Relaxed crystal structures

BaIrIn5 (P4/mmm), relaxed in r2SCAN:
{"group": "P4/mmm", "cell": {"a": 4.803, "c": 7.863}, "sites": [["Ba", "1a", 0, 0, 0], ["Ir", "1b", 0, 0, 0.5], ["In", "1c", 0.5, 0.5, 0], ["In", "4i", 0, 0.5, 0.3139]]}

ThIrIn5 (P4/mmm), relaxed in r2SCAN:
{"group": "P4/mmm", "cell": {"a": 4.712, "c": 7.532}, "sites": [["Th", "1a", 0, 0, 0], ["Ir", "1b", 0, 0, 0.5], ["In", "1c", 0.5, 0.5, 0], ["In", "4i", 0, 0.5, 0.3056]]}

CaIrIn5 (P4/mmm), relaxed in PBE:
{"group": "P4/mmm", "cell": {"a": 4.709, "c": 7.612}, "sites": [["Ca", "1a", 0, 0, 0], ["Ir", "1b", 0, 0, 0.5], ["In", "1c", 0.5, 0.5, 0], ["In", "4i", 0, 0.5, 0.3018]]}

LaCoIn5 (P4/mmm), relaxed in PBE:
{"group": "P4/mmm", "cell": {"a": 4.675, "c": 7.696}, "sites": [["La", "1a", 0, 0, 0], ["Co", "1b", 0, 0, 0.5], ["In", "1c", 0.5, 0.5, 0], ["In", "4i", 0, 0.5, 0.312]]}

ThRuIn5 (P4/mmm), relaxed in PBE:
{"group": "P4/mmm", "cell": {"a": 4.729, "c": 7.634}, "sites": [["Th", "1a", 0, 0, 0], ["Ru", "1b", 0, 0, 0.5], ["In", "1c", 0.5, 0.5, 0], ["In", "4i", 0, 0.5, 0.3078]]}

AcIrIn5 (P4/mmm), relaxed in r2SCAN:
{"group": "P4/mmm", "cell": {"a": 4.782, "c": 7.772}, "sites": [["Ac", "1a", 0, 0, 0], ["Ir", "1b", 0, 0, 0.5], ["In", "1c", 0.5, 0.5, 0], ["In", "4i", 0, 0.5, 0.3129]]}
